Relaxed structures: amorphous Ga13Te65Se22

A learned potential made each cell by melting and quenching, and DFT then relaxed it at 0 K.

A cell of the glass, with its volume free (Ga14Se23Te68), relaxed in r2SCAN+rVV10:
105
Lattice="15.2365 0 0 0 15.2365 0 0 0 15.2365" pbc="T T T"
Se 1.535 14.771 0.03
Te 8.227 1.949 0.228
Te 7.171 7.065 0.177
Se 11.747 10.376 0.434
Te 13.404 2.433 0.73
Te 5.783 13.649 0.776
Te 3.944 2.259 0.88
Te 1.139 3.114 0.912
Ga 11.482 12.733 0.916
Te 6.777 9.691 1.087
Se 4.037 11.817 1.067
Te 13.407 6.434 1.41
Te 9.433 3.859 1.803
Te 5.108 4.343 2.319
Te 9.338 9.737 2.674
Te 1.873 9.831 2.652
Te 0.326 12.323 2.777
Te 5.054 0.029 2.865
Te 2.343 5.874 2.864
Te 10.093 0.323 3.255
Te 13.186 2.851 3.387
Te 1.369 1.331 3.521
Se 12.414 5.389 3.464
Se 8.224 6.361 3.507
Te 0.183 7.691 3.501
Te 11.612 13.194 3.515
Te 14.176 14.887 3.66
Te 4.231 7.425 4.207
Te 11.959 9.112 4.157
Te 7.828 8.685 4.746
Te 6.517 13.711 4.731
Te 5.427 3.447 5.005
Te 3.27 10.691 5.054
Te 1.519 12.884 5.228
Te 8.437 0.354 5.438
Ga 7.734 4.944 5.4
Te 1.474 2.696 5.945
Se 9.629 3.715 6.105
Ga 4.615 5.803 6.189
Te 10.703 7.991 6.308
Te 14.695 4.792 6.462
Se 13.582 10.921 6.468
Te 7.477 11.485 6.847
Te 4.096 14.735 6.77
Te 12.243 1.19 6.894
Se 6.827 6.476 7.055
Te 11.138 13.896 7.152
Te 0.264 0.475 7.353
Se 1.214 8.374 7.359
Te 4.75 11.672 7.72
Te 12.913 6.907 7.833
Ga 14.246 9.179 8.012
Te 10.846 10.378 8.044
Ga 1.105 6.051 8.08
Se 3.441 5.591 8.24
Te 13.418 12.791 8.281
Ga 9.313 3.421 8.445
Te 6.208 0.409 8.454
Se 4.892 9.143 8.474
Se 2.412 0.043 8.736
Te 4.96 2.882 8.67
Se 1.917 11.714 8.675
Ga 2.608 9.429 9.045
Te 8.316 9.984 9.087
Se 9.119 1.131 9.209
Te 7.404 5.098 9.489
Te 9.705 6.844 9.558
Te 12.167 1.306 9.736
Te 15.01 1.701 9.963
Te 11.229 4.396 9.958
Se 13.964 9.978 10.254
Te 0.023 5.889 10.47
Te 2.973 3.214 11.02
Ga 1.942 11.785 11.065
Ga 0.06 8.347 11.341
Te 8.132 12.918 11.282
Se 2.284 9.317 11.496
Te 10.941 12.608 11.479
Ga 9.041 1.522 11.6
Te 15.13 13.423 11.557
Te 3.558 0.56 11.996
Te 4.575 5.526 11.986
Te 8.595 4.07 12.096
Te 3.911 12.792 12.452
Te 12.492 6.545 12.562
Te 7.262 15.186 12.638
Se 11.187 1.331 12.705
Te 6.716 7.707 12.683
Se 14.743 1.937 12.771
Se 5.567 9.988 12.84
Ga 1.145 0.156 13.002
Te 12.299 10.39 13.153
Te 1.091 4.173 13.416
Ga 11.091 14.349 13.532
Se 14.252 8.168 13.603
Ga 14.281 12.195 13.691
Te 6.447 3.484 13.887
Te 10.138 7.197 13.993
Te 7.555 11.22 13.967
Te 3.112 6.138 14.244
Ga 2.441 12.634 14.711
Se 0.712 10.916 14.757
Se 13.16 14.002 14.867
Te 11.318 4.844 15.093
Se 9.494 13.625 15.162

A cell of the glass, with its volume free (Ga12Se22Te64), relaxed in r2SCAN+rVV10:
98
Lattice="14.8273 0 0 0 14.8273 0 0 0 14.8273" pbc="T T T"
Te 5.06 1.89 -0.001
Te 3.277 4.058 0.232
Ga 7.966 7.895 0.592
Se 10.226 8.696 0.555
Ga 7.838 11.426 0.796
Te 0.357 6.014 0.955
Te 11.465 4.229 1.376
Te 8.616 0.802 1.491
Te 7.806 5.404 1.624
Te 12.542 11.653 1.562
Se 0.86 1.644 1.694
Se 6.603 9.569 1.73
Te 0.007 10.13 1.881
Te 13.933 14.415 2.038
Te 4.461 13.31 2.143
Te 5.032 5.686 2.229
Te 12.604 6.901 2.339
Te 8.765 12.829 2.887
Te 2.162 6.98 3.049
Te 4.307 2.132 3.6
Te 0.609 3.614 3.628
Te 6.555 0.189 3.729
Te 3.487 9.585 3.804
Te 10.268 7.444 4.111
Te 11.616 11.289 4.234
Te 9.48 4.805 4.403
Te 2.479 13.399 4.357
Te 7.755 10.51 4.509
Te 12.159 2.017 4.566
Te 5.045 11.943 4.752
Te 5.263 4.6 4.988
Te 13.203 7.072 5.193
Te 0.063 1.539 5.409
Te 1.03 6.016 5.424
Te 14.109 11.143 5.49
Te 10.526 14.663 5.594
Te 3.186 0.904 5.836
Te 8.263 1.331 5.91
Se 6.266 7.018 6.054
Te 2.095 9.506 6.207
Te 11.194 3.876 6.438
Te 8.937 11.803 6.807
Se 13.92 13.453 6.771
Se 6.007 3.575 7.691
Te 9.257 8.497 7.829
Te 4.284 10.3 7.763
Ga 4.854 7.766 7.888
Te 7.17 13.587 7.905
Ga 7.091 5.726 8.007
Te 12.69 10.204 8.082
Se 9.474 5.947 8.201
Se 2.788 13.572 8.19
Te 13.232 7.216 8.323
Se 2.104 2.692 8.516
Te 11.602 0.817 8.585
Se 3.057 6.295 8.632
Ga 0.467 12.893 8.701
Ga 4.042 3.989 9.071
Te 13.803 4.513 9.286
Se 0.213 10.62 9.334
Te 11.369 13.043 9.541
Ga 2.295 0.661 9.701
Se 6.315 7.308 9.817
Te 6.319 11.789 9.921
Ga 3.943 12.796 10.33
Te 11.167 4.093 10.367
Te 9.285 9.178 10.51
Se 0.236 14.455 10.623
Se 11.703 10.045 10.655
Te 8.321 2.855 10.92
Ga 4.279 6.354 10.856
Te 12.572 1.82 11.059
Se 2.367 11.189 11.117
Se 4.178 0.295 11.176
Te 7.807 0.18 11.378
Se 4.651 4.083 11.359
Te 0.52 5.654 11.361
Te 13.384 7.712 11.357
Te 10.12 13.706 11.979
Se 2.747 7.644 12.198
Te 9.092 6.228 12.419
Ga 1.033 12.77 12.352
Se 1.724 2.741 12.949
Se 7.043 7.538 13.209
Se 5.04 11.606 13.154
Te 13.621 11.605 13.169
Ga 3.161 0.804 13.383
Te 8.065 3.874 13.602
Te 9.673 10.721 13.891
Te 13.225 4.519 14.007
Te 14.47 9.058 13.952
Te 12.944 0.261 14.325
Se 1.951 13.827 14.294
Te 10.446 2.033 14.371
Ga 14.681 2.319 14.437
Te 3.94 8.108 14.454
Te 6.36 13.356 14.553
Te 3.145 10.704 14.673

A cell of the glass, with its volume free (Ga14Se22Te66), relaxed in r2SCAN+rVV10:
102
Lattice="15.132 0 0 0 15.132 0 0 0 15.132" pbc="T T T"
Se 8.449 3.443 0.199
Te 13.713 7.784 0.382
Se 3.717 8.45 0.54
Te 9.812 13.57 0.514
Ga 10.494 2.278 0.824
Se 12.266 3.956 1.158
Te 14.934 0.113 1.355
Te 3.952 13.547 1.366
Se 7.184 10.286 1.464
Te 1.605 11.783 1.484
Te 0.86 4.934 1.646
Te 12.401 11.219 1.685
Ga 11.95 6.356 1.776
Te 9.504 7.327 2.011
Te 3.61 4.347 2.166
Ga 5.234 9.201 2.215
Te 14.521 9.499 2.397
Ga 8.302 3.323 2.67
Se 9.617 1.361 2.83
Se 0.22 2.839 3.016
Se 3.244 0.229 3.063
Se 6.965 14.041 3.326
Se 6.029 3.1 3.377
Ga 13.135 3.702 3.477
Te 12.752 13.074 3.624
Ga 5.5 0.772 3.712
Se 4.069 10.838 3.749
Se 8.907 5.31 3.944
Se 5.808 7.49 3.93
Se 1.821 7.582 3.869
Se 12.964 6.1 3.985
Te 10.586 9.419 4.032
Ga 3.718 6.152 4.092
Ga 5.788 12.435 4.609
Ga 10.997 5.087 5.149
Te 0.384 0.225 5.315
Se 11.914 2.867 5.347
Ga 5.192 9.329 5.401
Te 1.31 11.32 5.497
Te 1.813 2.587 5.722
Ga 1.637 8.723 5.948
Se 7.012 10.807 5.912
Te 11.711 11.537 5.856
Te 9.957 13.802 5.872
Te 8.389 1.516 5.977
Se 4.025 4.819 6.077
Te 9.151 8.252 6.093
Te 5.591 1.03 6.456
Te 4.249 13.644 6.545
Se 14.803 7.674 6.798
Se 10.695 6.411 7.118
Se 3.737 8.768 7.269
Te 13.858 0.536 7.529
Te 14.616 11.719 7.551
Ga 4.311 6.44 7.777
Te 13.022 4.629 8.119
Te 6.912 6.244 8.109
Te 8.926 2.688 8.347
Te 8.912 13.655 8.402
Te 2.524 2.293 8.522
Te 5.601 12.064 8.511
Te 13.73 9.007 8.703
Te 1.157 15.078 8.928
Te 10.258 9.636 8.99
Te 1.846 11.286 9.155
Te 10.575 0.501 9.419
Te 3.082 5.735 9.964
Te 13.241 2.612 10.062
Te 12.673 6.561 10.119
Te 7.692 10.011 10.109
Te 12.905 13.526 10.068
Te 7.129 7.31 10.633
Te 4.534 13.424 10.732
Te 6.406 0.379 10.751
Te 5.965 3.904 11.168
Te 1.189 8.04 11.239
Te 11.61 9.76 11.411
Te 4.151 7.827 11.555
Te 1.178 12.094 11.641
Te 8.724 3.949 11.668
Te 0.245 0.517 11.754
Te 2.649 2.014 11.887
Te 8.605 14.353 11.936
Te 14.531 5.876 12.102
Te 11.785 12.38 12.28
Te 12.152 3.669 12.383
Se 5.986 10.138 12.856
Te 0.003 9.909 12.971
Te 10.864 6.723 13.521
Te 4.91 3.842 13.744
Ga 8.609 5.449 13.898
Te 3.337 14.963 14.021
Te 1.627 3.514 14.213
Te 11.217 0.382 14.276
Te 3.889 10.598 14.337
Te 7.377 13.443 14.298
Te 14.436 1.9 14.352
Se 6.684 6.692 14.461
Te 5.704 1.229 14.56
Ga 7.321 8.994 14.572
Te 10.01 9.069 14.731
Te 0.022 13.029 14.782

A cell of the glass, with its volume free (Ga12Se22Te64), relaxed in r2SCAN+rVV10:
98
Lattice="14.8859 0 0 0 14.8859 0 0 0 14.8859" pbc="T T T"
Ga 9.431 12.316 0.198
Te 0.161 3.168 0.28
Te 3.916 2.546 0.373
Se 7.852 2.711 0.564
Ga 6.052 1.063 0.716
Te 5.907 11.012 1.018
Se 7.567 7.783 1.147
Se 10.551 10.354 1.323
Ga 9.712 1.24 1.351
Se 8.955 13.907 1.917
Te 2.078 1.252 2.044
Te 5.196 4.612 2.442
Te 1.967 8.436 2.415
Te 13.836 8.37 2.412
Te 9.431 6.164 2.529
Te 1.269 11.687 2.621
Te 13.511 5.074 2.687
Te 12.54 13.437 2.723
Te 3.835 12.54 2.813
Te 6.378 0.026 3.091
Te 12.929 2.274 3.128
Te 2.613 5.249 3.189
Te 10.855 8.368 3.462
Te 10.229 2.257 3.734
Te 14.843 13.767 4.195
Te 3.705 0.648 4.287
Te 6.16 6.589 4.319
Te 11.523 5.734 4.61
Te 14.443 9.704 4.826
Te 7.596 11.588 4.752
Te 11.447 12.065 5.038
Se 7.473 2.836 5.193
Te 4.043 9.657 5.439
Te 3.604 6.502 5.623
Se 3.443 2.694 5.762
Te 9.29 13.638 5.805
Te 13.512 2.817 5.894
Te 5.052 12.257 5.914
Ga 7.323 4.994 6.139
Te 8.25 9.068 6.126
Te 0.505 5.999 6.465
Te 13.115 0.193 6.728
Ga 5.66 2.384 6.708
Se 9.183 6.458 6.732
Te 13.443 8.188 6.893
Te 2.252 13.451 6.974
Te 5.683 8.592 7.385
Se 6.097 0.217 7.595
Te 11.473 10.423 7.721
Se 5.709 4.512 7.959
Te 0.995 11.148 8.045
Te 10.688 0.165 8.386
Te 0.753 0.953 8.656
Se 9.516 3.536 8.846
Ga 4.173 14.379 8.861
Se 2.696 8.018 8.961
Te 7.088 11.408 9.039
Te 13.405 12.009 9.035
Te 13.97 3.154 9.119
Ga 9.806 5.916 9.061
Te 1.086 5.874 9.2
Se 12.087 6.377 9.598
Ga 7.384 4.182 9.714
Te 3.117 1.534 10.182
Se 7.743 6.638 10.169
Te 12.665 8.815 10.301
Te 4.689 12.208 10.251
Te 8.242 14.65 10.421
Te 11.68 1.898 10.591
Te 9.073 12.049 10.888
Se 3.806 8.259 11.012
Te 1.41 12.984 11.019
Te 4.646 5.807 11.447
Se 13.246 0.139 11.507
Te 6.13 2.831 11.554
Te 2.036 4.956 12.16
Se 9.512 0.779 12.429
Ga 8.48 6.503 12.514
Se 9.835 4.55 12.726
Te 14.176 8.15 12.656
Te 13.767 4.069 12.847
Se 9.988 8.356 12.767
Te 1.823 10.856 12.784
Te 1.789 0.164 12.859
Ga 8.27 2.824 13.026
Se 11.102 12.591 13.419
Te 12.3 6.322 13.58
Se 6.265 14.46 13.738
Ga 12.406 14.581 13.748
Te 6.264 6.692 13.922
Te 14.206 11.024 13.895
Se 7.633 11.068 13.912
Te 4.388 12.917 14.471
Se 11.532 1.678 14.766
Te 3.052 8.352 14.838
Ga 9.044 9.177 14.757
Te 14.785 13.836 14.774
Te 1.647 5.714 14.871

A cell of the glass, with its volume free (Ga14Se22Te66), relaxed in r2SCAN+rVV10:
102
Lattice="15.0766 0 0 0 15.0766 0 0 0 15.0766" pbc="T T T"
Te 9.198 1.791 0.018
Te 10.239 14.296 0.015
Se 13.399 13.824 0.073
Te 9.72 5.169 0.194
Te 12.978 9.372 0.205
Te 8.634 7.68 0.377
Te 4.319 0.086 0.45
Se 13.782 5.175 0.571
Te 5.915 7.056 0.571
Te 0.678 13.071 0.656
Se 2.438 7.102 0.766
Se 0.96 2.152 1.125
Te 3.625 10.351 1.149
Te 10.925 10.835 1.322
Te 6.341 10.946 1.588
Te 5.981 3.187 1.712
Ga 0.453 6.355 1.76
Te 3.145 3.87 2.613
Te 13.798 8.261 2.664
Ga 13.695 4.01 2.774
Ga 9.682 4.756 2.773
Ga 6.178 5.609 2.836
Te 6.981 14.491 2.914
Te 3.76 13.723 3.042
Se 13.217 1.768 3.33
Te 0.983 13.943 3.297
Se 9.36 2.42 3.378
Te 0.41 10.412 3.433
Te 12.463 11.967 3.414
Te 9.642 13.63 3.42
Se 0.705 4.976 3.724
Te 2.995 9.474 3.747
Se 6.79 9.693 3.765
Se 11.831 5.205 3.892
Se 8.181 6.254 3.939
Se 4.239 5.558 4.277
Te 6.608 1.763 4.49
Ga 11.459 2.819 4.551
Te 10.651 9.865 4.956
Te 3.828 1.169 5.057
Te 5.901 11.614 5.346
Te 9.126 12.582 6.003
Te 0.338 1.126 6.335
Te 14.006 12.272 6.311
Te 7.767 4.604 6.493
Te 13.366 6.912 6.574
Se 2.044 8.42 6.694
Te 3.835 3.406 6.829
Te 14.045 4.256 6.868
Te 9.151 8.54 7.047
Te 13.061 14.92 6.967
Te 2.528 12.662 7.093
Te 8.203 15.069 7.146
Te 11.617 2.918 7.202
Te 10.117 5.949 7.25
Te 5.708 9.68 7.345
Te 11.889 10.78 7.312
Te 4.993 14.035 7.401
Ga 3.148 10.166 7.853
Ga 0.23 7.735 8.117
Te 5.248 6.647 8.508
Te 7.51 3.038 8.825
Te 10.215 0.069 9.017
Te 0.765 1.557 9.094
Se 8.287 11.484 9.091
Te 3.466 1.927 9.206
Se 1.41 5.957 9.392
Se 14.227 9.394 9.451
Te 5.576 12.697 9.882
Te 1.065 12.848 9.859
Ga 3.323 7.28 10.184
Te 11.162 8.81 10.333
Se 3.014 9.709 10.301
Te 6.128 4.862 10.485
Te 8.354 8.541 10.636
Te 12.684 5.05 10.667
Te 9.534 12.918 10.718
Te 3.315 13.89 11.06
Ga 0.72 9.543 11.194
Se 12.683 14.586 11.232
Ga 0.007 5.706 11.364
Te 12.358 12.034 11.368
Te 7.115 0.656 11.649
Te 8.62 5.94 11.619
Te 9.283 2.207 12.357
Te 11.603 6.907 12.353
Se 4.129 6.971 12.396
Te 5.925 10.281 12.43
Te 0.125 11.783 12.409
Se 1.013 0.575 12.66
Se 1.393 4.251 12.805
Se 0.187 7.726 12.753
Te 4.966 1.81 12.971
Te 8.469 10.994 13.206
Ga 13.762 0.286 13.272
Se 12.845 2.428 13.65
Ga 2.143 6.457 13.591
Te 4.74 12.39 13.856
Te 5.663 4.458 14.244
Ga 14.872 3.32 14.45
Te 7.561 13.406 14.438
Ga 1.769 0.357 14.875

A cell of the glass, with its volume free (Ga12Se22Te64), relaxed in r2SCAN+rVV10:
98
Lattice="14.837 0 0 0 14.837 0 0 0 14.837" pbc="T T T"
Te 5.477 4.704 0.097
Te 2.705 10.56 0.072
Te 10.339 0.469 0.159
Te 1.67 6.612 0.162
Te 4.014 0.69 0.287
Te 11.298 10.803 0.349
Se 12.393 13.135 0.486
Te 0.025 10.083 0.644
Se 12.364 6.067 0.668
Te 7.263 10.608 0.921
Se 6.016 13.989 0.92
Te 13.516 2.177 1.185
Te 8.28 6.587 1.303
Te 4.129 7.433 1.611
Ga 4.688 2.831 1.713
Ga 14.192 12.274 1.946
Ga 7.374 0.961 1.971
Te 10.981 7.757 1.95
Se 0.877 14.035 2.147
Ga 12.246 4.201 2.203
Te 9.634 10.998 2.532
Se 3.715 11.241 2.52
Se 9.93 3.694 2.605
Te 2.214 2.579 2.784
Se 9.377 14.711 2.773
Te 0.983 5.035 3.13
Te 6.971 8.105 3.239
Se 6.328 2.476 3.389
Te 2.959 8.942 3.677
Ga 2.281 12.916 3.678
Te 13.403 8.594 3.751
Ga 10.19 1.854 4.125
Te 13.011 11.32 4.124
Se 4.203 14.422 4.087
Se 13.013 5.1 4.339
Te 3.587 5.862 4.524
Te 12.67 1.04 4.601
Te 10.512 5.893 4.717
Se 7.113 12.024 4.793
Ga 3.195 1.607 5.092
Te 6.33 6.494 5.48
Te 1.137 11.538 5.591
Ga 5.383 13.326 5.916
Se 8.775 2.064 6.022
Se 1.268 0.682 6.147
Te 11.467 8.219 6.08
Te 5.098 9.192 6.324
Te 11.563 13.976 6.357
Se 4.708 2.774 6.555
Te 0.75 6.934 6.737
Te 8.627 11.512 6.732
Te 2.655 4.671 7.009
Te 3.586 11.687 7.039
Te 13.946 2.407 7.167
Ga 10.251 1.067 7.631
Te 9.156 5.037 7.594
Se 6.368 14.392 7.736
Te 13.236 10.473 8.082
Te 13.116 6.573 8.155
Ga 4.662 1.077 8.312
Te 6.914 9.829 8.304
Se 11.685 2.913 8.511
Te 2.201 8.537 8.549
Te 2.16 0.181 8.611
Te 10.09 7.415 8.644
Te 6.569 5.223 8.944
Te 12.865 13.048 9.125
Te 0.871 3.056 9.459
Se 9.323 14.807 9.563
Te 0.006 9.29 10.031
Te 4.23 11.133 10.151
Te 14.546 5.469 10.404
Te 13.015 1.264 10.559
Te 5.594 2.123 10.589
Te 8.725 2.053 10.859
Te 7.488 6.824 10.953
Se 10.979 9.97 11.036
Te 1.671 11.825 11.015
Se 3.509 5.457 11.407
Te 5.679 14.285 11.538
Te 11.524 5.617 11.771
Te 8.393 10.782 11.811
Te 13.056 12.3 11.88
Te 2.549 14.447 11.854
Te 4.522 7.68 12.103
Te 11.234 2.198 12.433
Te 11.994 8.235 12.596
Te 14.504 14.641 12.623
Te 5.515 11.195 12.737
Te 8.835 5.196 12.765
Te 1.914 8.498 12.808
Se 9.261 13.355 13.577
Se 1.976 2.695 13.66
Ga 3.211 4.771 13.675
Ga 7.204 14.645 13.658
Te 14.43 3.64 13.819
Te 8.334 8.795 13.977
Se 8.05 1.953 14.614
